Relaxed structures: Mo3La on amorphous ZrO2

The learned potential PET-MAD made the oxide and the electrode by melting and quenching. DFT then relaxed the atoms toward forces of 0.1 eV/Å.

A periodic stack of oxide and electrode (La15Mo43O84Zr42), relaxed in r2SCAN:
184
Lattice="10.5 0 0 0 10.5 0 0 0 26.4882" pbc="T T T"
Zr 3.227 2.928 0.034
Zr 3.419 9.819 0.071
O 8.321 1.169 0.161
Zr 0.948 6.422 0.195
Zr 9.479 9.928 0.885
Zr 6.42 1.466 1.009
Zr 9.794 3.017 1.071
O 4.497 8.359 1.088
O 3.275 1.031 1.182
O 0.128 1.161 1.208
O 0.359 4.788 1.224
O 7.337 6.963 1.189
O 10.469 8.09 1.205
O 5.031 3.12 1.263
O 7.785 3.328 1.427
Zr 6.556 4.908 1.865
O 4.731 5.96 1.939
O 7.804 9.743 1.885
O 2.016 6.598 2.14
O 2.345 9.354 2.065
O 2.35 3.028 2.176
Zr 1.75 0.784 2.486
Zr 3.819 7.625 2.827
O 5.694 1.232 2.947
Zr 7.261 8.014 2.921
O 10.199 3.309 3.112
O 0.041 10.106 3.085
Zr 4.181 2.858 3.217
Zr 1.313 4.681 3.194
Zr 0.752 8.08 3.178
O 7.307 5.957 3.473
O 6.039 3.827 3.643
O 9.028 8.141 3.844
O 5.476 8.124 3.942
O 3.281 4.63 3.99
O 8.478 1.521 4.057
O 0.368 6.264 4.127
O 2.785 1.072 4.188
O 2.562 8.105 4.314
Zr 6.556 1.458 4.783
O 7.312 9.925 4.808
Zr 9.342 10.189 4.756
Zr 9.622 2.987 5.073
O 1.195 3.661 5.127
O 4.577 2.531 5.225
Zr 6.789 4.955 5.275
O 0.324 8.741 5.347
O 8.951 4.892 5.52
Zr 9.502 6.953 5.628
O 7.259 6.995 5.843
O 10.217 1.148 5.899
O 7.37 2.938 5.981
Zr 3.016 4.264 6.019
Zr 3.533 0.943 6.09
Zr 6.076 8.755 6.054
O 5.432 0.298 6.222
O 5.017 5.012 6.262
Zr 2.126 8.273 6.316
O 2.53 6.169 6.538
O 4.238 8.307 6.676
O 2.249 10.212 7.122
O 2.916 2.491 7.288
Mo 9.51 4.921 7.666
La 0.683 1.714 7.864
Mo 7.799 7.091 7.95
Mo 0.994 6.224 7.978
La 4.661 6.423 8.113
La 7.667 3.198 8.428
Mo 9.76 8.275 8.459
La 2.089 9.104 9.843
La 3.518 3.146 9.854
Mo 0.051 4.175 10.019
La 6.994 9.087 10.023
Mo 9.524 6.616 10.185
Mo 2.072 5.748 10.259
La 0.059 1.03 11.118
La 6.166 5.298 11.074
Mo 3.848 7.33 11.315
Mo 9.76 8.744 11.738
Mo 3.874 1.159 11.948
Mo 9.082 4.442 12.041
Mo 1.438 3.61 12.23
Mo 0.941 6.966 12.216
La 7.16 1.655 12.401
Mo 5.048 9.256 12.367
Mo 8.456 6.789 12.894
Mo 2.981 5.55 12.982
Mo 2.631 8.774 13.263
Mo 4.336 3.412 13.453
Mo 5.582 6.823 13.534
Mo 2.058 1.456 13.651
Mo 7.536 8.97 13.663
Mo 9.905 0.215 13.935
Mo 10.059 2.821 13.893
Mo 4.73 0.426 14.242
Mo 7.387 4.418 14.177
Mo 10.435 5.482 14.21
Mo 0.077 8.25 14.421
Mo 1.979 4.054 15.032
Mo 5.968 2.628 15.271
Mo 2.66 6.909 15.307
Mo 2.009 10.14 15.348
Mo 4.957 8.545 15.373
Mo 4.709 5.306 15.48
Mo 7.17 10.436 15.561
Mo 8.551 2.185 15.838
Mo 3.358 2.302 15.839
Mo 0.783 1.787 16.223
La 7.901 6.887 16.172
Mo 9.724 9.824 16.284
Mo 9.931 4.114 16.462
Mo 0.416 6.689 16.488
Mo 5.003 7.001 17.286
La 4.962 0.488 17.845
La 6.599 4.056 17.881
La 2.816 4.651 18.104
La 2.205 8.688 18.11
Mo 7.276 9.228 18.094
Mo 9.477 8.402 18.384
La 9.545 1.277 19.079
O 3.963 6.825 19.166
O 4.81 4.023 19.425
Zr 9.865 5.589 19.371
Zr 6.165 6.896 19.815
O 7.674 5.324 19.993
O 1.414 5.453 20.136
O 6.498 8.861 20.066
O 9.913 3.444 20.181
O 9.848 7.425 20.21
O 0.925 0.415 20.34
O 4.893 1.106 20.26
O 7.562 2.067 20.621
O 2.491 2.498 20.619
O 2.185 8.578 20.705
Zr 6.713 0.111 21.035
Zr 3.062 6.725 20.993
Zr 0.125 9.135 20.993
Zr 2.887 0.469 21.086
Zr 4.5 3.129 21.148
Zr 1.095 3.804 21.384
Zr 8.069 3.831 21.4
O 8.778 10.064 21.536
O 5.019 6.959 21.602
O 3.094 4.707 21.947
O 5.997 4.037 22.203
O 9.837 4.924 22.158
O 5.216 9.809 22.36
O 4.083 1.667 22.617
O 1.944 10.425 22.897
O 2.784 7.177 23.041
O 10.484 8.512 23.106
O 1.277 3.226 23.319
O 8.141 3.409 23.393
Zr 5.249 7.966 23.4
O 7.288 8.181 23.425
O 7.171 0.545 23.528
Zr 8.74 9.523 23.547
Zr 2.805 5.081 24
Zr 1.84 8.681 24.047
Zr 5.032 0.68 24.078
O 9.874 0.796 24.164
Zr 9.573 4.978 24.223
O 7.639 5.733 24.21
O 4.672 5.979 24.205
Zr 6.047 4.327 24.332
Zr 1.366 1.407 24.427
O 3.942 9.375 24.457
O 4.06 3.61 24.646
O 0.989 5.773 24.573
Zr 8.257 1.911 24.732
O 3.324 1.254 25.183
O 6.302 2.432 25.216
O 5.746 7.813 25.423
O 9.376 3.477 25.565
O 8.718 9.043 25.62
O 1.435 10.037 25.576
Zr 7.677 7.226 25.678
O 9.52 6.335 25.834
O 2.544 7.695 25.878
O 1.335 2.671 26.002
O 5.422 0.229 26.312
O 2.884 5.12 26.277
O 6.097 5.211 26.265
Zr 4.459 6.547 26.436

A periodic stack of oxide and electrode (La15Mo43O84Zr42), relaxed in r2SCAN:
184
Lattice="10.5 0 0 0 10.5 0 0 0 26.1795" pbc="T T T"
O 7.902 7.384 0.139
O 7.801 10.058 0.083
Zr 1.65 3.277 0.17
Zr 6.544 5.67 0.217
O 2.684 1.521 0.305
O 2.919 9.107 0.365
Zr 9.012 3.397 0.598
O 0.056 4.929 1.063
O 0.065 2.261 1.229
O 2.867 6.787 1.314
Zr 8.959 8.943 1.348
O 5.373 1.655 1.549
O 7.754 2.115 1.52
O 2.926 3.881 1.534
O 0.053 7.482 1.491
O 8.113 4.97 1.79
O 5.527 5.082 1.847
O 0.282 9.958 1.763
Zr 1.919 8.693 1.984
Zr 3.538 1.978 2.4
O 8.441 10.296 2.726
O 2.954 10.419 2.683
Zr 3.632 5.551 2.827
Zr 10.002 5.974 2.821
O 8.227 7.452 2.877
Zr 10.318 1.02 2.999
Zr 6.858 1.21 3.119
O 5.962 9.641 3.289
O 1.554 2.189 3.452
Zr 6.961 5.022 3.513
O 1.457 5.468 3.569
O 2.758 8.029 3.804
O 3.722 3.641 3.889
O 5.313 6.317 3.924
O 4.822 1.226 4.02
O 6.467 3.209 4.071
O 8.703 1.754 4.168
O 9.059 4.853 4.212
Zr 4.114 9.704 4.223
Zr 6.977 8.225 4.33
O 0.476 10.364 4.596
O 10.296 7.295 4.702
Zr 1.728 3.766 4.812
O 7.279 6.328 5.371
Zr 1.852 6.917 5.428
O 8.011 9.347 5.504
Zr 4.971 2.624 5.568
O 5.152 8.423 5.577
O 0.311 2.575 5.755
O 3.323 0.069 5.854
Zr 9.953 9.03 5.908
Zr 4.944 6.337 6.05
Zr 9.217 5.772 6.132
Zr 1.497 0.945 6.171
Zr 8.809 2.024 6.183
O 2.87 2.631 6.163
O 0.847 5.302 6.24
O 6.714 1.818 6.426
O 5.146 4.38 6.531
O 1.381 8.636 6.652
O 8.748 3.928 6.883
O 9.953 0.386 6.974
O 3.237 6.796 7.139
O 9.39 7.541 7.307
La 3.646 9.174 7.755
La 3.116 3.56 8.446
La 6.816 4.036 8.418
La 6.375 0.772 8.79
La 0.872 7.051 8.892
La 10.167 3.817 9.248
La 7.736 7.693 9.155
La 10.414 0.526 9.454
La 4.455 6.479 9.949
Mo 3.194 1.187 10.588
Mo 4.915 9.431 10.837
Mo 5.175 3.487 10.857
Mo 2.179 9.215 11.023
Mo 8.027 2.391 11.327
Mo 2.27 4.614 11.433
Mo 7.285 4.968 11.489
Mo 7.891 10.113 11.521
Mo 9.676 5.952 11.635
Mo 9.929 8.493 11.787
Mo 5.736 1.218 11.95
Mo 1.276 2.45 11.987
Mo 1.584 6.859 12.213
Mo 6.845 7.506 12.205
Mo 0.117 0.344 12.791
Mo 3.91 8.01 12.827
Mo 3.081 0.275 12.928
Mo 3.898 3.103 12.902
Mo 9.753 3.717 12.991
Mo 4.936 5.481 13.147
Mo 5.9 9.567 13.488
Mo 8.08 1.001 13.627
Mo 6.783 3.484 13.809
Mo 7.896 5.968 13.975
Mo 1.697 4.472 14.144
Mo 8.528 8.646 14.082
Mo 1.292 8.977 14.072
Mo 0.014 6.585 14.388
Mo 5.29 1.474 14.57
Mo 0.005 2.013 14.864
Mo 2.99 6.939 14.87
Mo 2.527 1.787 14.98
Mo 5.812 7.44 15.127
Mo 3.977 4.519 15.263
Mo 3.787 9.658 15.338
Mo 9.339 4.566 15.533
Mo 9.841 10.139 15.607
Mo 7.956 2.259 15.853
Mo 6.868 10.207 15.932
Mo 6.429 4.966 15.954
Mo 1.727 0.041 16.624
La 1.409 7.697 17.142
La 1.47 3.837 17.306
La 8.264 7.562 17.257
Mo 4.768 8.695 17.363
La 4.963 1.627 17.554
Mo 8.015 4.102 17.714
La 9.076 1.004 18.507
La 5.294 6.006 18.926
O 4.684 10.276 18.958
O 3.309 4.678 19.315
O 8.404 9.216 19.367
O 0.752 4.776 19.481
O 5.364 2.852 19.6
O 1.411 7.682 19.579
O 8.333 2.961 19.759
Zr 3.23 9.02 19.771
Zr 6.385 9.388 19.807
Zr 9.344 4.806 19.991
Zr 10.244 8.798 20.257
O 9.357 6.851 20.399
O 2.308 1.681 20.53
Zr 2.082 5.957 20.484
Zr 3.621 3.124 20.595
O 3.768 7.104 20.74
O 9.94 0.417 20.827
O 6.569 7.557 20.935
Zr 6.74 3.299 21.043
O 6.808 0.492 21.16
O 4.678 9.422 21.366
O 1.352 9.286 21.691
O 5.413 4.889 21.78
O 8.092 4.857 21.874
Zr 1.335 0.75 22.046
O 2.709 4.36 21.979
O 4.94 2.468 22.169
Zr 8.196 6.922 22.157
O 1.294 6.569 22.261
O 9.272 8.731 22.315
O 10.487 3.722 22.385
Zr 4.97 7.514 22.4
Zr 8.639 0.422 22.485
O 7.903 2.365 22.558
Zr 5.296 0.443 22.7
O 3.032 0.67 23.211
O 10.355 0.8 23.415
Zr 1.278 4.84 23.428
Zr 4.513 4.183 23.549
Zr 0.625 8.138 23.506
Zr 8.873 3.796 23.629
O 9.66 6.186 23.613
O 6.769 7.31 23.55
O 3.929 6.261 23.719
O 7.054 10.353 23.751
O 4.813 9.044 23.863
O 2.309 8.789 24.275
O 5.059 1.52 24.598
O 2.709 3.848 24.613
O 0.064 3.8 24.98
O 5.771 4.428 25.009
O 1.372 6.39 24.971
Zr 3.491 0.097 25.188
O 8.131 2.438 25.165
O 10.042 8.373 25.195
Zr 6.553 8.728 25.162
O 8.33 4.974 25.418
Zr 3.226 7.313 25.485
Zr 9.868 6.407 25.736
Zr 6.587 1.249 26.003
O 5.274 7.204 25.958
O 5.309 10.057 26.09

A periodic stack of oxide and electrode (La15Mo43O84Zr42), relaxed in r2SCAN:
184
Lattice="10.5 0 0 0 10.5 0 0 0 25.661" pbc="T T T"
Zr 7.45 2.795 0.197
Zr 4.088 4.62 0.18
Zr 7.471 10.074 0.24
O 1.742 8.623 0.398
O 9.185 4.038 0.476
O 5.68 5.89 0.618
O 2.56 5.898 0.651
O 0.871 1.406 0.893
O 8.569 1.285 0.988
O 9.872 9.622 1.112
O 3.252 0.367 1.237
O 5.99 0.861 1.212
O 0.004 6.511 1.342
O 1.125 3.846 1.835
O 4.713 8.749 1.752
O 7.99 6.305 1.931
O 7.087 3.689 2.015
O 4.073 3.725 2.09
Zr 5.987 7.231 2.13
Zr 2.53 2.18 2.155
O 7.224 9.017 2.213
Zr 2.588 9.065 2.164
Zr 9.255 8.023 2.316
Zr 10.025 0.871 2.38
Zr 1.463 5.829 2.499
Zr 8.932 4.439 2.748
O 2.987 7.061 3.033
O 1.557 0.325 3.13
Zr 5.561 10.247 3.104
Zr 5.645 2.932 3.22
O 0.739 8.165 3.19
O 4.243 1.404 3.475
O 6.913 1.34 3.609
O 9.58 2.51 3.554
O 9.338 10.063 3.753
O 5.541 7.149 4.042
O 3.802 9.503 4.01
O 0.111 5.058 4.074
O 2.292 2.781 4.338
O 9.002 7.455 4.289
O 7.972 4.548 4.444
O 5.346 3.878 4.867
Zr 2.613 0.52 4.979
Zr 3.738 7.475 4.956
O 6.429 9.805 4.995
Zr 0.042 8.843 5.081
Zr 7.99 0.542 5.179
Zr 0.362 3.036 5.208
O 0.607 1.038 5.686
O 3.085 5.685 5.699
Zr 9.219 5.889 5.717
O 2.01 9.101 5.661
Zr 3.575 3.679 6.003
O 8.829 9.441 6.239
O 7.155 6.171 6.292
Zr 6.819 8.196 6.342
O 7.229 1.854 6.446
Zr 7.078 3.963 6.396
O 3.514 1.472 6.53
O 9.378 3.761 6.541
O 0.1 7.304 6.456
O 4.778 8.141 6.535
O 1.647 3.518 6.79
O 5.186 3.543 7.291
La 1.364 5.658 7.774
La 5.475 1.155 7.993
Mo 7.488 6.128 8.402
La 1.554 1.695 8.491
La 9.828 8.712 8.466
La 3.892 8.368 8.739
Mo 9.319 4.151 8.84
Mo 5.14 4.415 9.133
Mo 7.12 8.423 9.377
Mo 3.27 5.67 10.153
Mo 7.237 3.802 10.344
Mo 9.147 6.115 10.379
Mo 3.229 3.085 10.572
Mo 0.823 4.234 10.642
La 8.55 0.914 10.667
Mo 6.056 6.48 10.752
Mo 5.484 1.926 11.002
Mo 1.067 6.989 11.044
Mo 5.759 9.44 11.112
Mo 3.425 0.183 11.264
Mo 1.352 9.458 11.461
Mo 1.069 1.692 11.852
Mo 3.592 7.553 11.866
Mo 9.314 3.471 11.98
Mo 4.844 4.493 12.266
La 8.789 8.522 12.311
Mo 7.607 5.462 12.609
Mo 2.366 4.912 12.875
Mo 3.67 1.984 13.121
Mo 6.851 2.849 13.056
Mo 10.33 5.57 13.137
Mo 6.142 0.288 13.202
Mo 5.712 7.464 13.377
Mo 3.79 9.286 13.666
Mo 1.502 7.66 13.802
Mo 0.794 3.082 13.938
Mo 8.843 1.307 13.964
La 1.177 0.334 14.554
Mo 3.668 6.341 14.566
Mo 5.877 4.946 14.828
Mo 8.669 4.091 14.893
Mo 7.925 6.565 14.878
Mo 3.746 3.465 15.113
Mo 9.848 8.583 15.058
Mo 4.241 0.594 15.24
Mo 6.583 2.344 15.753
La 6.963 9.823 15.923
La 1.096 5.323 16.131
Mo 9.181 1.982 16.242
La 2.047 8.759 16.985
Mo 9.559 10.014 17.042
Mo 4.105 4.794 17.231
Mo 4.777 1.859 17.279
La 5.435 7.338 17.267
Mo 6.541 4.355 17.376
La 9.071 6.753 17.477
La 1.832 2.176 17.674
O 1.087 6.729 18.379
O 2.167 0.041 18.927
O 3.795 8.226 18.857
O 2.881 4.298 19.008
O 9.847 8.846 19.081
La 7.301 1.484 19.302
Zr 4.2 10.255 19.285
O 6.789 3.744 19.355
Zr 2.884 6.396 19.382
O 4.679 1.836 19.505
O 0.487 2.063 19.714
Zr 4.712 3.787 19.979
O 9.436 5.138 19.964
Zr 0.429 10.408 19.994
Zr 7.459 5.555 20.106
Zr 10.472 7.019 20.194
Zr 7.853 8.793 20.301
O 6.024 9.946 20.314
O 8.922 0.227 20.731
Zr 0.076 3.614 20.838
O 1.519 8.379 20.788
O 6.534 7.237 20.899
O 1.252 5.489 21.039
O 3.892 5.867 21.141
O 3.596 0.042 21.439
O 6.161 4.651 21.647
O 9.232 7.771 21.619
O 6.661 1.656 21.828
O 1.047 0.255 21.932
O 9.103 2.877 21.864
O 3.885 3.244 21.916
O 1.438 3.167 22.281
Zr 5.564 10.277 22.44
Zr 2.619 1.51 22.535
Zr 5.423 6.606 22.487
Zr 2.336 8.887 22.546
O 7.466 9.517 22.473
Zr 2.57 4.925 22.566
O 4.478 8.444 22.616
Zr 8.661 1.105 22.693
Zr 5.878 3.16 23.114
O 2.378 6.949 23.338
O 4.58 1.419 23.394
O 7.087 6.827 23.607
Zr 8.789 8.196 23.551
O 4.408 5.051 23.779
O 0.512 8.632 23.773
O 2.491 0.074 24.096
O 7.358 1.625 24.193
O 10.495 1.737 24.192
O 7.247 4.263 24.331
O 1.292 4.808 24.303
O 9.043 10.137 24.33
O 9.641 6.466 24.417
O 5.779 9.996 24.663
Zr 1.116 6.862 24.99
Zr 0.528 10.344 25.073
O 5.356 2.92 25.329
Zr 4.475 0.94 25.427
Zr 0.633 3.247 25.425
Zr 7.883 5.916 25.35
O 2.771 2.83 25.556
O 7.93 8.078 25.608

A periodic stack of oxide and electrode (La15Mo43O84Zr42), relaxed in r2SCAN:
184
Lattice="10.5 0 0 0 10.5 0 0 0 26.467" pbc="T T T"
O 8.922 2.521 0.247
O 6.344 3.633 0.158
Zr 3.758 9.366 0.179
Zr 7.712 5.297 0.325
Zr 7.37 8.668 0.251
O 8.3 10.437 0.309
Zr 6.908 1.616 0.459
Zr 4.12 5.603 0.762
O 1.952 5.947 1.014
O 0.64 3.547 1.317
O 8.604 7.111 1.3
O 4.003 7.652 1.331
O 0.162 0.768 1.399
O 2.879 10.363 1.619
O 0.416 8.489 1.655
O 3.486 3.894 1.806
O 5.432 1.32 1.862
O 8.274 4.315 2.126
O 5.766 5.787 2.079
O 6.276 8.916 2.074
Zr 9.591 2.457 2.302
O 7.821 1.499 2.431
Zr 1.722 4.716 2.691
Zr 1.234 10.251 2.779
Zr 4.087 2.132 3.061
Zr 9.539 7.695 3.054
Zr 4.958 7.573 3.215
Zr 6.741 0.019 3.387
Zr 6.974 4.746 3.613
O 3.23 6.102 3.61
O 0.519 6.241 3.633
O 8.583 9.364 3.601
O 2.369 1.163 3.846
O 0.056 3.682 3.795
O 10.288 1.091 3.853
O 5.331 3.535 3.899
O 8.319 6.398 4.201
O 5.05 0.727 4.33
O 3.482 8.632 4.3
O 0.543 8.923 4.351
O 2.655 3.62 4.452
O 6.08 8.774 4.616
O 5.725 6.138 4.752
Zr 1.987 7.302 4.936
Zr 1.022 2.285 5.04
O 7.694 0.754 5.237
O 7.886 3.785 5.151
Zr 4.19 4.762 5.313
Zr 9.743 5.134 5.38
Zr 9.426 10.21 5.419
Zr 4.626 9.781 5.855
Zr 7.043 7.365 6.073
O 0.452 6.588 6.163
O 3.135 6.184 6.26
O 0.211 0.964 6.404
O 0.263 3.691 6.396
Zr 6.787 2.245 6.453
O 8.546 8.755 6.588
O 5.177 3.63 6.693
O 8.457 5.954 6.808
O 5.369 0.765 7.016
O 5.512 8.434 7.084
La 10.012 7.23 8.172
La 10.391 2.455 8.363
La 3.93 6.841 8.4
La 6.924 4.928 8.458
La 4.347 2.304 8.825
La 6.989 9.77 8.802
Mo 7.351 2.624 9.499
La 3.433 9.608 10.131
La 0.129 10.019 10.396
Mo 1.938 4.569 10.558
Mo 6.354 6.834 10.61
Mo 9.846 4.507 10.721
Mo 4.538 4.518 10.989
Mo 1.226 6.97 11.11
Mo 6.209 0.642 11.165
Mo 8.731 7.183 11.293
Mo 8.614 1.784 11.431
Mo 3.539 6.848 11.798
Mo 3.041 1.678 11.933
Mo 7.457 4.792 11.86
Mo 0.625 2.814 12.202
Mo 5.894 2.793 12.425
Mo 5.552 8.37 12.429
Mo 7.869 9.462 12.441
Mo 2.508 9.348 12.845
Mo 2.85 4.197 13.02
Mo 10.315 8.167 13.042
Mo 10.255 0.425 13.068
Mo 10.305 5.412 13.065
Mo 4.791 0.257 13.364
Mo 5.284 5.658 13.447
Mo 8.81 3.321 13.596
Mo 7.838 6.717 14.005
Mo 7.478 1.062 14.066
Mo 2.177 6.565 14.077
Mo 2.126 1.465 14.265
Mo 4.302 2.863 14.702
Mo 4.159 7.994 14.739
Mo 6.619 3.939 15.026
Mo 0.95 4.179 14.957
Mo 6.526 9.021 15.046
Mo 1.325 9.248 14.958
Mo 8.976 9.394 15.131
Mo 10.105 1.71 15.179
Mo 10.337 7.102 15.501
Mo 8.865 5.061 15.648
Mo 3.637 10.449 15.682
Mo 3.771 5.034 15.794
Mo 5.932 6.432 15.881
Mo 5.956 1.23 15.988
Mo 7.977 0.172 17.024
La 1.996 2.736 17.434
La 2.312 6.851 17.408
La 0.581 10.321 17.592
La 8.952 2.987 17.908
La 5.355 9.062 18.073
La 8.536 7.315 18.154
La 5.234 2.632 18.33
O 7.214 3.084 19.573
O 2.673 2.056 19.744
O 0.254 3.596 19.738
O 5.464 0.673 19.916
O 7.177 6.267 19.911
O 0.684 10.209 20.072
O 2.116 6.823 20.161
O 10.09 7.056 20.179
Zr 7.534 0.223 20.252
O 4.765 7.915 20.303
O 4.814 4.196 20.456
Zr 0.582 1.693 20.582
Zr 0.409 5.283 20.822
Zr 6.916 4.52 20.902
Zr 3.951 6.142 20.941
Zr 0.974 8.456 20.913
O 9.169 1.473 21.309
Zr 6.795 7.817 21.258
Zr 4.626 9.922 21.287
Zr 3.524 2.762 21.386
O 2.41 4.626 21.483
O 8.929 4.766 21.461
O 8.399 9.19 21.524
O 2.704 9.175 21.892
O 5.728 6.043 22.21
O 1.717 2.1 22.33
O 6.741 0.558 22.42
O 4.191 1.141 22.574
O 7.027 3.496 22.788
O 3.321 6.746 22.827
O 5.425 8.756 22.834
O 0.399 5.395 22.904
O 0.446 8.424 22.91
Zr 8.298 1.71 23.14
O 8.005 6.991 23.089
O 3.924 3.636 23.309
Zr 8.865 5.047 23.461
Zr 8.967 8.759 23.472
Zr 2.351 5.114 23.627
Zr 2.494 8.423 23.855
O 9.48 3.179 24.036
Zr 5.557 0.113 24.132
O 9.311 0.195 24.146
Zr 2.732 1.806 24.225
Zr 5.801 7.069 24.19
Zr 5.66 3.58 24.544
O 7.053 8.889 24.634
O 3.381 10.261 24.594
O 7.199 5.103 24.731
O 6.919 1.674 24.788
O 1.679 6.672 24.833
O 1.923 3.675 24.984
O 4.16 7.927 25.085
O 4.493 1.984 25.217
O 4.482 5.257 25.239
O 0.968 1.367 25.312
O 9.51 8.372 25.558
Zr 0.097 3.289 25.824
O 9.692 5.345 25.809
O 1.545 8.995 25.814
Zr 10.297 10.351 26.055
O 6.454 6.88 26.22
O 5.624 10.165 26.258
Zr 0.546 7.142 26.43

A periodic stack of oxide and electrode (La15Mo43O84Zr42), relaxed in r2SCAN:
184
Lattice="10.5 0 0 0 10.5 0 0 0 26.0309" pbc="T T T"
Zr 1.861 2.48 0.102
Zr 1.802 7.659 0.062
Zr 9.65 10.494 0.312
Zr 7.418 3.248 0.52
O 3.131 4.021 0.606
Zr 9.626 5.428 0.652
O 0.293 8.894 0.754
O 3.381 6.51 0.902
O 5.958 9.844 0.896
O 3.404 1.353 1.157
O 8.589 1.474 1.25
O 6.018 7.045 1.29
O 0.761 1.144 1.398
O 0.691 3.841 1.541
O 5.677 4.275 1.496
O 3.052 9.01 1.545
O 6.032 1.759 1.571
O 0.795 6.574 1.698
O 8.615 9.459 1.842
Zr 2.275 5.169 2.075
O 8.728 6.585 2.174
O 8.389 3.8 2.397
Zr 7.131 0.214 2.519
Zr 4.575 7.967 2.498
Zr 2.323 0.142 2.59
Zr 7.069 5.487 2.631
Zr 9.934 2.431 2.73
Zr 10.003 8.092 2.656
Zr 4.954 2.759 2.994
O 6.2 9.079 3.338
O 3.079 6.668 3.442
O 3.29 4.003 3.468
O 0.922 9.333 3.49
O 3.431 1.464 3.801
O 0.899 1.283 3.873
O 8.678 1.068 3.97
O 5.647 6.683 3.986
O 6.01 1.256 4.144
O 3.554 9.301 4.124
O 5.916 4.135 4.199
O 0.117 3.628 4.287
O 0.413 6.905 4.295
O 8.926 8.8 4.504
O 8.161 5.793 4.577
Zr 4.082 5.412 4.924
Zr 7.141 7.947 4.922
Zr 2.053 8.002 4.962
Zr 10.234 0.007 5.202
Zr 1.924 2.595 5.164
Zr 4.508 0.303 5.324
Zr 10.295 5.33 5.311
O 2.121 4.59 5.713
Zr 7.337 0.922 5.884
O 6.318 9.517 5.928
Zr 7.053 4.842 6.065
O 3.453 7.013 6.057
O 1.165 9.394 6.113
O 0.593 1.651 6.37
O 3.431 1.732 6.354
O 7.238 2.809 6.609
O 4.993 4.748 6.632
O 6.998 6.894 6.7
O 9.014 4.769 6.823
O 8.981 0.075 6.976
La 2.072 0.083 7.974
La 9.413 2.592 8.034
La 5.029 2.681 8.027
La 2.595 5.617 7.954
La 5.642 8.52 8.109
La 9.217 6.529 8.555
Mo 9.166 10.014 9.127
Mo 1.714 3.172 9.825
Mo 0.464 8.394 10.249
Mo 0.425 1.02 10.349
Mo 3.8 1.223 10.356
Mo 3.258 7.42 10.361
Mo 6.825 0.388 10.498
Mo 5.428 6.079 10.51
Mo 7.81 8.467 10.667
Mo 6.092 2.916 10.908
Mo 10.089 4.104 10.898
Mo 7.654 5.124 10.947
Mo 1.433 5.779 11.003
Mo 3.713 4.004 11.294
Mo 4.921 8.961 11.275
Mo 2.336 10.028 11.419
Mo 8.694 1.895 11.503
Mo 9.393 6.888 11.984
Mo 9.742 9.816 12.133
Mo 4.531 0.907 12.617
Mo 3.777 6.517 12.732
Mo 6.714 7.25 12.847
Mo 1.518 8.054 12.79
La 1.437 2.456 12.85
Mo 5.546 4.606 13.018
Mo 7.159 9.96 12.995
Mo 6.71 2.162 13.175
Mo 8.662 4.244 13.224
Mo 0.716 5.707 13.512
Mo 4.493 8.763 13.84
Mo 9.671 8.378 14.291
Mo 2.802 4.695 14.647
Mo 4.42 2.797 14.754
La 1.892 10.477 14.789
Mo 8.574 6.313 14.906
La 8.947 1.21 15.043
Mo 5.725 6.555 14.977
Mo 5.358 0.429 15.085
Mo 2.53 7.408 15.056
Mo 10.273 3.905 15.204
Mo 7.061 4.253 15.257
Mo 7.078 8.855 15.287
Mo 1.918 2.817 16.38
Mo 3.692 1.483 17.138
La 0.981 6.093 17.056
Mo 8.745 4.278 17.23
La 4.614 4.705 17.305
La 4.303 8.764 17.317
La 6.872 1.39 17.592
Mo 10.142 2.468 17.889
La 8.057 7.222 17.882
La 0.605 10.312 17.913
O 2.922 0.039 18.658
O 3.153 7.643 19.32
Zr 2.244 2.894 19.365
O 1.91 4.968 19.462
O 9.951 6.977 19.588
O 7.142 1.14 19.823
O 4.648 4.964 19.79
O 0.16 2.874 19.894
O 6.729 7.049 19.943
O 0.884 9.505 20.232
O 5.03 9.786 20.205
O 8.515 4.478 20.335
Zr 10.455 5.085 20.268
Zr 2.943 9.39 20.301
Zr 8.616 2.396 20.461
Zr 6.561 5.045 20.463
Zr 3.255 6.106 20.723
O 3.411 2.078 20.848
Zr 5.404 1.274 20.971
Zr 10.254 8.164 21.24
O 8.396 8.975 21.168
O 6.533 3.07 21.276
Zr 6.295 8.514 21.285
O 1.4 6.812 21.536
O 4.391 7.615 21.812
O 0.172 4.241 22.174
O 2.815 4.762 22.21
O 6.48 10.441 22.205
O 8.963 1.459 22.382
O 6.336 5.492 22.405
O 2.925 9.776 22.372
O 1.281 1.807 22.574
O 9.64 6.603 22.673
O 4.882 1.97 22.862
Zr 3.029 2.861 22.92
O 10.357 9.453 22.982
Zr 8.314 10.084 22.984
O 8.282 3.955 23.257
O 7.115 8.082 23.267
Zr 6.221 3.452 23.422
Zr 1.117 5.692 23.368
Zr 1.451 0.085 23.55
Zr 10.011 2.91 23.614
Zr 7.927 6.099 23.653
Zr 3.88 8.338 23.707
O 4.364 4.08 24.21
O 2.665 6.792 24.268
O 1.379 3.72 24.419
O 5.114 9.688 24.608
O 2.979 1.475 24.662
O 5.2 7.1 24.826
O 0.126 1.199 24.897
O 2.323 9.235 24.871
O 6.403 2.057 25.045
O 8.196 9.879 25.026
O 6.665 4.745 25.076
O 0.385 6.287 25.223
O 8.2 6.894 25.477
O 9.245 3.7 25.618
Zr 6.662 8.318 25.626
Zr 4.94 0.823 25.784
Zr 4.758 5.288 25.775
